Relaxed structures: AlNbO4

In AlNbO4, every Al atom was replaced by Sc or Ga. Each began in the structure of AlNbO4, and the atoms and the lattice relaxed within its symmetry.

AlNbO4 (Pnc2), relaxed in r2SCAN:
{"group": "Pnc2", "cell": {"a": 4.82, "b": 4.601, "c": 5.459}, "sites": [["Al", "2a", 0, 0, 0.0058], ["Nb", "2b", 0.5, 0, 0.3636], ["O", "4c", 0.1741, 0.2341, 0.2746], ["O", "4c", 0.3172, 0.7161, 0.5499]]}

AlNbO4 (Pnc2), relaxed in r2SCAN+D3(BJ)-ATM:
{"group": "Pnc2", "cell": {"a": 4.811, "b": 4.596, "c": 5.443}, "sites": [["Al", "2a", 0, 0, 0.0054], ["Nb", "2b", 0.5, 0, 0.3642], ["O", "4c", 0.1743, 0.2347, 0.274], ["O", "4c", 0.3168, 0.7159, 0.5504]]}

AlNbO4 (Pnc2), relaxed in HISS:
{"group": "Pnc2", "cell": {"a": 4.79, "b": 4.57, "c": 5.428}, "sites": [["Al", "2a", 0, 0, 0.0054], ["Nb", "2b", 0.5, 0, 0.3612], ["O", "4c", 0.175, 0.2331, 0.2759], ["O", "4c", 0.319, 0.717, 0.5499]]}

ScNbO4 (Pnc2), relaxed in r2SCAN+D3(BJ)-ATM:
{"group": "Pnc2", "cell": {"a": 5.093, "b": 4.808, "c": 5.686}, "sites": [["Nb", "2b", 0.5, 0, 0.3587], ["O", "4c", 0.1893, 0.212, 0.2761], ["O", "4c", 0.3363, 0.74, 0.5584], ["Sc", "2a", 0, 0, 0.9905]]}

ScNbO4 (Pnc2), relaxed in HISS:
{"group": "Pnc2", "cell": {"a": 5.091, "b": 4.782, "c": 5.662}, "sites": [["Nb", "2b", 0.5, 0, 0.3563], ["O", "4c", 0.19, 0.2097, 0.2777], ["O", "4c", 0.3392, 0.7397, 0.5569], ["Sc", "2a", 0, 0, 0.9929]]}

GaNbO4 (Pnc2), relaxed in r2SCAN+D3(BJ)-ATM:
{"group": "Pnc2", "cell": {"a": 4.903, "b": 4.653, "c": 5.564}, "sites": [["Ga", "2a", 0, 0, 0.9964], ["Nb", "2b", 0.5, 0, 0.3634], ["O", "4c", 0.1811, 0.23, 0.2748], ["O", "4c", 0.3244, 0.724, 0.5545]]}

GaNbO4 (Pnc2), relaxed in HISS:
{"group": "Pnc2", "cell": {"a": 4.882, "b": 4.621, "c": 5.543}, "sites": [["Ga", "2a", 0, 0, 0.9962], ["Nb", "2b", 0.5, 0, 0.3602], ["O", "4c", 0.1811, 0.2288, 0.2773], ["O", "4c", 0.3265, 0.7249, 0.5536]]}

ScNbO4 (Pnc2), held on the lattice of AlNbO4, relaxed in r2SCAN:
{"group": "Pnc2", "cell": {"a": 4.82, "b": 4.601, "c": 5.459}, "sites": [["Nb", "2b", 0.5, 0, 0.3765], ["O", "4c", 0.2054, 0.2238, 0.2509], ["O", "4c", 0.3067, 0.7435, 0.0891], ["Sc", "2a", 0, 0, 0.962]]}

ScNbO4 (Pnc2), held on the lattice of AlNbO4, relaxed in PBEsol:
{"group": "Pnc2", "cell": {"a": 4.822, "b": 4.601, "c": 5.445}, "sites": [["Nb", "2b", 0.5, 0, 0.3763], ["O", "4c", 0.2058, 0.2242, 0.2499], ["O", "4c", 0.306, 0.7436, 0.0902], ["Sc", "2a", 0, 0, 0.9618]]}

ScNbO4 (Pnc2), held on the lattice of AlNbO4, relaxed in r2SCAN+D3(BJ)-ATM:
{"group": "Pnc2", "cell": {"a": 4.811, "b": 4.596, "c": 5.443}, "sites": [["Nb", "2b", 0.5, 0, 0.3786], ["O", "4c", 0.2077, 0.2238, 0.2489], ["O", "4c", 0.3035, 0.7419, 0.0914], ["Sc", "2a", 0, 0, 0.9591]]}

ScNbO4 (Pnc2), held on the lattice of AlNbO4, relaxed in HISS:
{"group": "Pnc2", "cell": {"a": 4.79, "b": 4.57, "c": 5.428}, "sites": [["Nb", "2b", 0.5, 0, 0.3721], ["O", "4c", 0.2028, 0.2226, 0.2534], ["O", "4c", 0.3125, 0.7452, 0.0867], ["Sc", "2a", 0, 0, 0.966]]}
